Relaxed structures: Pnma GdGaO3(100) on P2/c ScTaO4(110)

1 cell of GdGaO3(100) on 1 of ScTaO4(110), with [001] along [001]; the film is strained by −1.5% and −3.7% in the plane and +2.6% along its normal. The learned potential PET-MAD placed the film on the substrate, for up to three pairs of terminations. DFT then relaxed up to 6 Å on each side of the interface, with the rest of the substrate held and the rest of the film rigid, and the same atoms of each slab alone.

The interface (14 Ga, 14 Gd, 82 O, 10 Sc and 10 Ta atoms), relaxed in r2SCAN+rVV10:
130
Lattice="5.1084 0 0 -0.1221 7.4342 0 0 0 51.2" pbc="T T F"
O 1.364 0.898 6.699
O 1.822 4.347 6.763
Sc 1.596 6.354 7.333
Ta 1.345 2.64 7.443
O 4.725 3.022 7.856
O 3.352 6.916 7.954
O 2.232 2.359 9.078
O 0.611 6.033 9.091
Sc 4.025 3.192 9.727
Ta 4.027 6.923 9.679
O 4.88 1.213 9.927
O 3.115 5.03 9.962
O 2.382 7.325 10.732
O 0.668 3.717 10.778
Sc 1.496 1.682 10.992
Ta 1.472 5.409 10.993
O 4.951 6.382 11.523
O 3.219 2.675 11.647
O 2.223 5.328 12.721
O 0.537 1.627 12.821
Ta 4.014 2.616 13.357
Sc 3.953 6.332 13.357
O 3.092 0.713 13.594
O 4.777 4.335 13.561
O 2.383 2.98 14.42
O 0.575 6.793 14.453
Ta 1.46 1.078 14.658
Sc 1.399 4.796 14.657
O 4.937 2.066 15.193
O 3.13 5.8 15.293
O 2.223 0.995 16.387
O 0.415 4.729 16.487
Sc 3.953 1.999 17.023
Ta 3.892 5.717 17.023
O 4.777 0.002 17.227
O 2.97 3.815 17.26
O 0.575 2.46 18.119
O 2.261 6.082 18.086
Sc 1.399 0.463 18.323
Ta 1.338 4.179 18.324
O 4.815 5.168 18.859
O 3.129 1.467 18.959
O 0.407 0.403 20.141
O 2.091 4.114 20.053
Ta 3.883 1.367 20.681
Sc 3.841 5.106 20.661
O 4.65 3.086 20.904
O 2.855 6.903 20.907
O 2.239 1.769 21.712
O 0.435 5.562 21.807
Sc 1.234 3.564 21.993
Ta 1.24 7.286 22.005
O 4.801 0.777 22.564
O 3.031 4.506 22.583
O 2.04 7.254 23.654
O 0.387 3.581 23.884
Ta 3.741 4.209 24.257
Sc 3.924 0.46 24.376
O 3.014 2.485 24.786
O 4.711 5.901 25.227
O 2.354 5.092 25.268
O 0.146 1.392 25.707
Gd 1.192 3.458 26.12
O 3.118 0.066 26.438
Ga 3.465 5.638 26.745
Ga 3.736 1.827 26.824
O 4.171 3.732 26.795
Gd 0.871 7.242 26.962
O 2.109 2.216 27.793
O 1.944 5.117 27.82
O 4.503 5.931 28.378
O 4.641 1.455 28.457
Gd 3.5 3.713 29.09
O 1.505 7.389 29.255
Ga 1.112 1.808 29.492
Ga 1.026 5.538 29.507
O 0.55 3.678 29.704
Gd 3.656 7.402 29.947
O 2.67 2.195 30.622
O 2.619 5.172 30.633
O 0.125 1.412 31.23
O 0.052 5.954 31.226
Gd 1.187 3.67 31.932
O 3.048 7.392 32.176
Ga 3.661 1.82 32.348
Ga 3.599 5.537 32.348
O 4.151 3.682 32.521
Gd 0.903 7.403 32.765
O 2.088 2.226 33.466
O 2.038 5.12 33.471
O 4.655 1.403 34.062
O 4.58 5.943 34.066
Gd 3.519 3.686 34.767
O 1.536 7.399 35.011
Ga 1.107 1.819 35.184
Ga 1.046 5.537 35.184
O 0.555 3.675 35.357
Gd 3.682 7.388 35.601
O 2.667 2.237 36.305
O 2.618 5.128 36.305
O 0.125 1.412 36.901
O 0.052 5.954 36.897
Gd 1.187 3.67 37.603
O 3.048 7.392 37.847
Ga 3.661 1.82 38.02
Ga 3.599 5.537 38.019
O 4.151 3.682 38.192
Gd 0.903 7.403 38.437
O 2.088 2.226 39.137
O 2.038 5.12 39.143
O 4.662 1.415 39.716
O 4.587 5.933 39.722
Gd 3.536 3.689 40.395
O 1.548 7.397 40.692
Ga 1.101 1.839 40.857
Ga 1.042 5.52 40.857
O 0.541 3.676 41.08
Gd 3.73 7.391 41.279
O 2.722 2.195 41.86
O 2.665 5.17 41.863
O 0.125 1.43 42.558
O 0.046 5.933 42.559
Gd 1.153 3.664 43.379
Ga 3.564 1.935 43.557
Ga 3.51 5.421 43.564
O 3.324 7.401 43.659
O 4.172 3.683 43.945
Gd 1.107 7.384 44.005
O 1.965 1.963 44.551
O 1.912 5.376 44.555

The strained slab of Pnma GdGaO3(100) alone (14 Ga, 14 Gd and 42 O atoms), relaxed in r2SCAN+rVV10:
70
Lattice="5.1084 0 0 -0.1221 7.4342 0 0 0 32" pbc="T T F"
O 0.248 1.7 6.582
O 0.177 5.704 6.577
Gd 1.041 3.709 7.091
O 3.072 7.408 7.223
O 3.836 3.693 7.416
Ga 3.769 1.736 7.581
Ga 3.701 5.657 7.577
Gd 0.944 7.426 7.785
O 2.106 2.206 8.597
O 2.061 5.181 8.597
O 4.622 1.496 9.281
O 4.557 5.889 9.278
Gd 3.484 3.699 9.879
O 1.52 7.416 10.108
Ga 1.122 1.821 10.317
Ga 1.058 5.57 10.319
O 0.586 3.693 10.45
Gd 3.676 7.404 10.767
O 2.624 5.174 11.447
O 2.674 2.221 11.451
O 0.134 1.429 12.046
O 0.061 5.971 12.042
Gd 1.197 3.687 12.748
O 3.058 7.408 12.992
Ga 3.67 1.836 13.165
Ga 3.608 5.554 13.164
O 4.16 3.699 13.337
Gd 0.912 7.419 13.581
O 2.098 2.243 14.282
O 2.048 5.136 14.287
O 4.664 1.42 14.878
O 4.59 5.959 14.882
Gd 3.528 3.703 15.583
O 1.545 7.415 15.827
Ga 1.116 1.836 16
Ga 1.055 5.553 16
O 0.565 3.691 16.173
Gd 3.691 7.405 16.417
O 2.677 2.254 17.121
O 2.627 5.145 17.121
O 0.134 1.429 17.717
O 0.061 5.971 17.713
Gd 1.197 3.687 18.419
O 3.058 7.408 18.663
Ga 3.67 1.836 18.836
Ga 3.608 5.554 18.835
O 4.16 3.699 19.008
Gd 0.912 7.419 19.253
O 2.098 2.243 19.953
O 2.048 5.136 19.959
O 4.671 1.431 20.532
O 4.597 5.949 20.538
Gd 3.545 3.705 21.211
O 1.558 7.414 21.508
Ga 1.11 1.856 21.673
Ga 1.051 5.536 21.673
O 0.55 3.693 21.896
Gd 3.739 7.407 22.095
O 2.732 2.212 22.676
O 2.674 5.187 22.679
O 0.135 1.446 23.374
O 0.055 5.949 23.375
Gd 1.163 3.68 24.195
Ga 3.574 1.951 24.373
Ga 3.519 5.438 24.38
O 3.333 7.417 24.475
O 4.182 3.7 24.761
Gd 1.117 7.401 24.822
O 1.974 1.98 25.367
O 1.922 5.393 25.371
